Relaxed structures from a DFT study of Mn on Ga's site at the Ga core of the 30° Shockley partial in GaAs (F-43m)

They can include metastable forms and reference structures, such as a clean host or a free molecule. Learned potentials proposed many of the starting structures, and made any amorphous part.

The defect in the perfect supercell (As288Ga287Mn, net moment 4 μB), relaxed in r2SCAN:
576
Lattice="20.8284 -19.6372 0 20.8284 19.6372 0 0 0 16.0337" pbc="T T T"
As 20.829 -17.182 0
Ga 23.142 -16.365 0
As 16.2 -13.908 0.001
As 23.14 -13.911 0.001
Ga 18.514 -13.09 0.001
Ga 25.453 -13.094 0.001
As 11.571 -10.637 0
As 18.513 -10.636 0.001
As 25.45 -10.64 0.002
Ga 13.885 -9.819 0
Ga 20.827 -9.818 0.001
Ga 27.764 -9.822 0
As 13.885 -7.363 0
As 20.827 -7.364 0
As 27.758 -7.369 0.008
Ga 9.257 -6.546 0
Ga 16.2 -6.545 0
Ga 23.142 -6.547 0
As 9.258 -4.091 0
As 16.201 -4.09 0
As 23.145 -4.092 0
Ga 4.628 -3.273 0
Ga 11.572 -3.272 0
Ga 18.515 -3.272 0
Ga 25.462 -3.277 -0.001
As 4.629 -0.819 0
As 11.572 -0.817 0
As 18.515 -0.817 -0.001
As 25.46 -0.821 0
As 32.403 -0.817 0.003
As 39.346 -0.816 0
Ga 0.002 0 0.001
Ga 6.943 0 0
Ga 13.886 0.002 -0.001
Ga 20.83 0 -0.001
Ga 27.776 -0.005 -0.001
Ga 34.718 0 0
As 6.942 2.454 0
As 13.885 2.458 -0.001
As 20.829 2.455 -0.001
As 27.773 2.451 0
As 34.716 2.457 0.001
Ga 9.256 3.273 0
Ga 23.144 3.272 0
Ga 30.086 3.27 0
Ga 37.03 3.274 0.001
As 9.255 5.727 0
As 23.143 5.727 -0.001
As 30.086 5.726 0
Ga 25.457 6.545 0
Ga 32.4 6.545 0
Ga 11.568 6.553 -0.001
Ga 18.512 6.551 -0.001
As 25.457 9 -0.001
Ga 13.879 9.842 0.008
Ga 20.825 9.821 -0.001
Ga 27.77 9.818 0
As 13.888 12.289 0.03
As 27.772 12.273 -0.001
Ga 16.189 13.087 0.016
Ga 23.141 13.092 -0.001
As 23.143 15.546 -0.001
Ga 18.513 16.364 0
Ga 19.671 -16.364 2.004
As 19.67 -13.91 2.005
As 26.613 -13.91 2.004
Ga 15.043 -13.091 2.005
Ga 21.984 -13.092 2.005
As 15.042 -10.636 2.005
As 21.982 -10.638 2.006
As 28.927 -10.637 2.004
Ga 10.413 -9.819 2.004
Ga 17.356 -9.818 2.005
Ga 24.296 -9.82 2.006
As 10.415 -7.364 2.004
As 17.356 -7.363 2.005
As 24.293 -7.366 2.007
As 31.246 -7.362 2.002
Ga 33.572 -6.56 2.021
Ga 12.728 -6.545 2.004
Ga 19.671 -6.545 2.005
Ga 26.606 -6.55 2.008
As 5.787 -4.091 2.004
As 12.729 -4.09 2.004
As 19.672 -4.091 2.004
As 26.619 -4.094 2.003
As 33.56 -4.097 2.006
Ga 8.1 -3.273 2.004
Ga 15.043 -3.272 2.004
Ga 21.988 -3.273 2.004
Ga 28.938 -3.283 1.996
Ga 35.872 -3.276 2.001
As 1.159 -0.818 2.005
As 8.101 -0.818 2.004
As 15.043 -0.816 2.003
As 21.987 -0.819 2.004
As 28.932 -0.825 2.003
As 35.873 -0.819 2.005
Ga 3.472 0 2.005
Ga 10.414 0 2.004
Ga 17.358 0.002 2.003
Ga 24.303 -0.002 2.003
Ga 31.244 -0.002 2.006
Ga 38.186 0 2.003
As 3.472 2.454 2.004
As 10.414 2.455 2.004
As 17.357 2.457 2.002
As 24.301 2.453 2.004
As 31.244 2.455 2.005
As 38.186 2.455 2.005
Ga 5.785 3.273 2.004
Ga 12.727 3.275 2.003
Ga 19.672 3.275 2.003
Ga 26.616 3.27 2.004
Ga 33.558 3.273 2.005
As 12.727 5.73 2.003
As 19.671 5.729 2.002
As 26.614 5.726 2.004
As 33.557 5.728 2.005
Ga 8.098 6.547 2.004
Ga 15.041 6.546 2.004
Ga 21.985 6.546 2.003
Ga 28.928 6.544 2.004
As 15.042 8.999 2.006
As 21.985 9.001 2.003
As 28.928 8.999 2.004
Ga 10.414 9.822 2.002
Ga 17.354 9.822 2.003
Ga 24.299 9.819 2.004
As 17.37 12.276 2.011
As 24.3 12.273 2.003
Ga 19.679 13.093 2.008
Ga 26.614 13.091 2.003
As 19.675 15.548 2.004
Ga 21.987 16.365 2.004
As 20.828 -17.183 4.008
Ga 23.142 -16.364 4.008
As 16.199 -13.909 4.009
As 23.142 -13.91 4.009
Ga 18.513 -13.091 4.009
Ga 25.456 -13.092 4.008
As 11.57 -10.636 4.009
As 18.512 -10.636 4.009
As 25.455 -10.637 4.009
Ga 13.884 -9.818 4.009
Ga 20.826 -9.819 4.01
Ga 27.77 -9.82 4.008
As 13.885 -7.363 4.008
As 20.825 -7.364 4.01
As 27.77 -7.365 4.008
Ga 30.088 -6.551 4.004
Ga 9.257 -6.546 4.008
Ga 16.199 -6.545 4.008
Ga 23.139 -6.546 4.011
As 9.258 -4.091 4.008
As 16.2 -4.09 4.008
As 23.145 -4.092 4.008
As 30.089 -4.094 4.007
As 37.029 -4.091 4.008
Ga 4.63 -3.273 4.008
Ga 11.572 -3.273 4.008
Ga 18.515 -3.272 4.008
Ga 25.461 -3.276 4.007
Ga 32.404 -3.276 4.006
As 4.63 -0.818 4.008
As 11.572 -0.818 4.008
As 18.515 -0.817 4.007
As 25.459 -0.82 4.008
As 32.402 -0.82 4.009
As 39.343 -0.818 4.008
Ga 0 0 4.008
Ga 6.943 0.001 4.008
Ga 13.886 0.001 4.008
Ga 20.83 0 4.008
Ga 27.775 -0.005 4.007
Ga 34.715 -0.002 4.008
As 6.943 2.455 4.008
As 13.885 2.456 4.008
As 20.829 2.455 4.008
As 27.773 2.451 4.008
As 34.715 2.454 4.009
Ga 9.257 3.274 4.008
Ga 16.2 3.273 4.007
Ga 23.144 3.272 4.008
Ga 30.086 3.271 4.009
Ga 37.029 3.273 4.009
As 9.257 5.728 4.008
As 16.201 5.727 4.008
As 23.143 5.727 4.008
As 30.086 5.727 4.009
Ga 11.571 6.548 4.008
Ga 18.514 6.547 4.008
Ga 25.457 6.544 4.008
Ga 32.399 6.545 4.009
As 11.57 9.002 4.007
As 18.514 9.001 4.007
As 25.457 8.999 4.008
Ga 13.886 9.818 4.009
Ga 20.828 9.819 4.008
Ga 27.77 9.818 4.008
As 13.89 12.271 4.026
As 20.836 12.273 4.01
As 27.772 12.272 4.007
Ga 16.203 13.091 4.009
Ga 23.148 13.092 4.009
As 23.145 15.546 4.008
Ga 18.515 16.363 4.008
Ga 19.671 -16.364 6.013
As 19.67 -13.91 6.013
As 26.614 -13.91 6.013
Ga 15.042 -13.091 6.013
Ga 21.985 -13.091 6.013
As 15.041 -10.636 6.013
As 21.984 -10.637 6.013
As 28.928 -10.636 6.013
Ga 10.413 -9.819 6.013
Ga 17.355 -9.818 6.013
Ga 24.299 -9.819 6.013
As 10.414 -7.364 6.013
As 17.354 -7.363 6.013
As 24.299 -7.365 6.013
As 31.241 -7.364 6.013
Ga 12.728 -6.545 6.013
Ga 19.668 -6.545 6.013
Ga 26.615 -6.548 6.013
Ga 33.556 -6.546 6.012
As 5.788 -4.091 6.012
As 12.729 -4.09 6.012
As 19.672 -4.09 6.013
As 26.617 -4.093 6.013
As 33.557 -4.091 6.013
Ga 8.101 -3.273 6.012
Ga 15.043 -3.272 6.013
Ga 21.988 -3.273 6.013
Ga 28.933 -3.278 6.013
Ga 35.872 -3.276 6.012
As 1.158 -0.818 6.012
As 8.101 -0.818 6.012
As 15.043 -0.817 6.012
As 21.987 -0.818 6.013
As 28.931 -0.822 6.013
As 35.872 -0.819 6.013
Ga 3.472 0 6.012
Ga 10.415 0.001 6.012
Ga 17.358 0 6.012
Ga 24.302 -0.002 6.013
Ga 31.244 -0.003 6.013
Ga 38.186 -0.001 6.013
As 3.472 2.455 6.013
As 10.414 2.455 6.012
As 17.358 2.455 6.012
As 24.301 2.453 6.013
As 31.244 2.453 6.013
As 38.185 2.454 6.013
Ga 5.785 3.273 6.012
Ga 12.728 3.274 6.012
Ga 19.672 3.273 6.012
Ga 26.616 3.269 6.013
Ga 33.557 3.272 6.013
As 12.728 5.728 6.012
As 19.672 5.728 6.012
As 26.615 5.725 6.013
As 33.556 5.728 6.013
Ga 8.1 6.547 6.012
Ga 15.042 6.545 6.012
Ga 21.986 6.545 6.013
Ga 28.928 6.544 6.013
As 15.044 8.997 6.012
As 21.986 9 6.012
As 28.928 9 6.013
Ga 10.415 9.819 6.012
Ga 17.357 9.819 6.012
Ga 24.3 9.818 6.013
As 17.363 12.274 6.012
As 24.305 12.272 6.012
Ga 19.675 13.092 6.012
Ga 26.617 13.091 6.013
As 19.673 15.547 6.012
Ga 21.987 16.364 6.012
As 20.828 -17.182 8.017
Ga 23.142 -16.364 8.017
As 16.199 -13.909 8.017
As 23.142 -13.91 8.017
Ga 18.513 -13.091 8.017
Ga 25.456 -13.092 8.017
As 11.571 -10.636 8.017
As 18.512 -10.636 8.017
As 25.455 -10.637 8.017
Ga 13.885 -9.818 8.017
Ga 20.826 -9.819 8.016
Ga 27.77 -9.819 8.017
As 13.885 -7.363 8.017
As 20.825 -7.364 8.016
As 27.77 -7.365 8.017
Ga 30.088 -6.551 8.021
Ga 9.257 -6.546 8.017
Ga 16.199 -6.545 8.017
Ga 23.139 -6.546 8.015
As 9.258 -4.091 8.017
As 16.2 -4.089 8.017
As 23.145 -4.092 8.017
As 30.089 -4.095 8.018
As 37.03 -4.091 8.017
Ga 4.63 -3.272 8.016
Ga 11.572 -3.273 8.017
Ga 18.515 -3.272 8.017
Ga 25.461 -3.276 8.018
Ga 32.404 -3.277 8.02
As 4.63 -0.818 8.016
As 11.572 -0.818 8.016
As 18.515 -0.817 8.017
As 25.459 -0.82 8.017
As 32.402 -0.82 8.017
As 39.343 -0.818 8.017
Ga 0 0 8.017
Ga 6.943 0.001 8.016
Ga 13.886 0.001 8.017
Ga 20.83 0 8.017
Ga 27.775 -0.005 8.018
Ga 34.715 -0.002 8.017
As 6.943 2.455 8.017
As 13.885 2.456 8.017
As 20.829 2.455 8.017
As 27.773 2.451 8.018
As 34.715 2.454 8.017
Ga 9.257 3.274 8.016
Ga 16.2 3.272 8.017
Ga 23.144 3.272 8.017
Ga 30.086 3.271 8.016
Ga 37.029 3.273 8.017
As 9.257 5.728 8.017
As 16.201 5.726 8.016
As 23.143 5.727 8.017
As 30.086 5.727 8.017
Ga 11.571 6.548 8.017
Ga 18.514 6.547 8.017
Ga 25.457 6.544 8.017
Ga 32.399 6.546 8.017
As 11.57 9.002 8.017
As 18.515 9.001 8.016
As 25.457 8.999 8.017
Ga 13.886 9.818 8.014
Ga 20.829 9.819 8.017
Ga 27.771 9.818 8.017
As 13.89 12.271 7.998
As 20.836 12.273 8.014
As 27.772 12.273 8.018
Ga 16.202 13.091 8.015
Ga 23.148 13.092 8.015
As 23.145 15.546 8.016
Ga 18.515 16.363 8.017
Ga 19.671 -16.364 10.021
As 19.67 -13.909 10.021
As 26.613 -13.91 10.021
Ga 15.043 -13.091 10.021
Ga 21.984 -13.092 10.021
As 15.042 -10.636 10.021
As 21.982 -10.637 10.02
As 28.927 -10.637 10.021
Ga 10.414 -9.819 10.021
Ga 17.356 -9.818 10.021
Ga 24.296 -9.82 10.02
As 10.415 -7.364 10.021
As 17.356 -7.363 10.021
As 24.293 -7.366 10.019
As 31.246 -7.362 10.024
Ga 33.573 -6.56 10.003
Ga 12.728 -6.545 10.021
Ga 19.671 -6.545 10.021
Ga 26.606 -6.55 10.018
As 5.787 -4.091 10.021
As 12.729 -4.09 10.021
As 19.673 -4.09 10.021
As 26.619 -4.094 10.022
As 33.56 -4.098 10.02
Ga 8.1 -3.273 10.021
Ga 15.043 -3.272 10.021
Ga 21.988 -3.273 10.022
Ga 28.939 -3.283 10.029
Ga 35.872 -3.276 10.024
As 1.159 -0.817 10.02
As 8.101 -0.818 10.021
As 15.043 -0.816 10.021
As 21.988 -0.819 10.021
As 28.932 -0.825 10.023
As 35.873 -0.819 10.021
Ga 3.473 0 10.02
Ga 10.414 0 10.02
Ga 17.358 0.002 10.022
Ga 24.303 -0.002 10.022
Ga 31.244 -0.002 10.019
Ga 38.186 0 10.021
As 3.472 2.455 10.021
As 10.414 2.455 10.02
As 17.357 2.457 10.022
As 24.301 2.453 10.022
As 31.244 2.455 10.021
As 38.186 2.455 10.021
Ga 5.785 3.273 10.021
Ga 12.727 3.275 10.021
Ga 19.672 3.275 10.021
Ga 26.616 3.27 10.022
Ga 33.558 3.273 10.02
As 12.727 5.73 10.021
As 19.671 5.729 10.022
As 26.615 5.726 10.022
As 33.557 5.728 10.021
Ga 8.098 6.547 10.021
Ga 15.041 6.545 10.02
Ga 21.985 6.546 10.021
Ga 28.928 6.544 10.022
As 15.042 8.998 10.018
As 21.985 9.001 10.022
As 28.928 8.999 10.021
Ga 10.414 9.821 10.023
Ga 17.354 9.822 10.02
Ga 24.299 9.819 10.021
As 17.37 12.276 10.013
As 24.301 12.273 10.022
Ga 19.679 13.093 10.017
Ga 26.614 13.091 10.022
As 19.675 15.548 10.02
Ga 21.987 16.365 10.02
As 20.829 -17.182 12.025
Ga 23.142 -16.365 12.025
As 16.2 -13.908 12.025
As 23.14 -13.911 12.025
Ga 18.514 -13.09 12.025
Ga 25.453 -13.094 12.024
As 11.571 -10.637 12.025
As 18.513 -10.636 12.025
As 25.45 -10.64 12.024
Ga 13.885 -9.819 12.025
Ga 20.827 -9.818 12.025
Ga 27.764 -9.822 12.025
As 13.885 -7.363 12.025
As 20.827 -7.364 12.025
As 27.758 -7.369 12.018
Ga 30.079 -6.572 12.04
Ga 9.257 -6.546 12.025
Ga 16.2 -6.545 12.026
Ga 23.142 -6.547 12.026
As 9.258 -4.091 12.025
As 16.201 -4.09 12.025
As 23.145 -4.092 12.026
As 30.099 -4.107 12.03
As 37.032 -4.089 12.027
Ga 4.629 -3.273 12.025
Ga 11.572 -3.272 12.025
Ga 18.515 -3.272 12.026
Ga 25.462 -3.277 12.027
Ga 32.416 -3.28 12.035
As 4.629 -0.819 12.025
As 11.572 -0.817 12.025
As 18.515 -0.817 12.025
As 25.46 -0.821 12.026
As 32.403 -0.817 12.023
As 39.346 -0.816 12.024
Ga 0.002 0 12.024
Ga 6.943 0 12.025
Ga 13.886 0.002 12.025
Ga 20.83 0 12.026
Ga 27.776 -0.005 12.027
Ga 34.717 0 12.025
As 6.942 2.454 12.025
As 13.885 2.458 12.025
As 20.829 2.455 12.025
As 27.773 2.451 12.026
As 34.715 2.457 12.024
Ga 9.256 3.273 12.024
Ga 16.199 3.277 12.026
Ga 23.144 3.273 12.026
Ga 30.087 3.269 12.026
Ga 37.03 3.274 12.025
As 9.255 5.727 12.025
As 16.197 5.733 12.027
As 23.143 5.727 12.025
As 30.086 5.726 12.026
Ga 25.457 6.545 12.026
Ga 32.4 6.545 12.025
Ga 11.568 6.553 12.025
Ga 18.512 6.551 12.025
As 11.566 9.007 12.03
As 18.511 9.005 12.027
As 25.457 9 12.025
Ga 13.879 9.841 12.015
Ga 20.825 9.821 12.025
Ga 27.771 9.818 12.026
As 13.889 12.288 11.994
As 20.827 12.275 12.026
As 27.772 12.273 12.025
Ga 16.189 13.087 12.008
Ga 23.141 13.092 12.026
As 23.143 15.546 12.025
Ga 18.513 16.365 12.024
Ga 19.676 -16.359 14.029
As 19.672 -13.905 14.03
As 26.604 -13.92 14.029
Ga 15.043 -13.092 14.03
Ga 21.986 -13.09 14.03
As 28.905 -10.659 14.03
As 15.042 -10.636 14.03
As 21.984 -10.636 14.03
Ga 10.414 -9.819 14.03
Ga 17.356 -9.818 14.03
Ga 24.298 -9.819 14.03
Ga 31.206 -9.823 14.029
As 10.415 -7.364 14.029
As 17.356 -7.363 14.03
As 24.298 -7.365 14.03
As 31.223 -7.389 14.03
Ga 26.615 -6.551 14.03
Ga 12.728 -6.546 14.03
Ga 19.671 -6.546 14.03
Mn 33.551 -6.548 14.028
As 5.787 -4.091 14.029
As 12.729 -4.09 14.029
As 19.673 -4.091 14.029
As 26.62 -4.095 14.03
As 33.59 -4.065 14.03
Ga 8.1 -3.272 14.029
Ga 15.043 -3.272 14.029
Ga 21.988 -3.274 14.03
Ga 28.94 -3.284 14.03
Ga 35.878 -3.247 14.029
As 1.157 -0.82 14.029
As 8.101 -0.818 14.029
As 15.043 -0.817 14.029
As 21.988 -0.819 14.029
As 28.933 -0.825 14.03
As 35.888 -0.795 14.029
Ga 3.47 -0.003 14.029
Ga 10.414 0.001 14.029
Ga 17.358 0.002 14.029
Ga 24.303 -0.002 14.03
Ga 31.247 -0.008 14.03
Ga 38.198 0.013 14.029
As 3.468 2.451 14.029
As 10.414 2.456 14.029
As 17.357 2.457 14.029
As 24.301 2.453 14.03
As 31.245 2.451 14.03
As 38.192 2.465 14.029
Ga 5.781 3.266 14.029
Ga 12.727 3.278 14.029
Ga 19.672 3.275 14.029
Ga 26.616 3.271 14.03
Ga 33.558 3.271 14.03
As 12.726 5.733 14.029
As 19.67 5.73 14.029
As 26.615 5.726 14.03
As 33.557 5.727 14.03
Ga 8.088 6.532 14.029
Ga 21.984 6.547 14.029
Ga 28.928 6.544 14.03
Ga 15.037 6.562 14.029
As 15.031 9.018 14.029
As 21.984 9.002 14.029
As 28.928 8.999 14.03
Ga 17.347 9.829 14.029
Ga 24.298 9.819 14.029
As 17.344 12.282 14.029
As 24.3 12.273 14.029
Ga 19.659 13.091 14.029
Ga 26.614 13.091 14.029
As 19.671 15.547 14.029
Ga 21.984 16.363 14.029
Ga 30.079 -6.571 16.019
As 30.099 -4.107 16.029
As 37.032 -4.089 16.032
Ga 32.416 -3.28 16.024
Ga 16.199 3.278 16.032
As 16.197 5.733 16.031
As 11.566 9.007 16.028
As 18.51 9.005 16.031
As 20.827 12.275 16.031
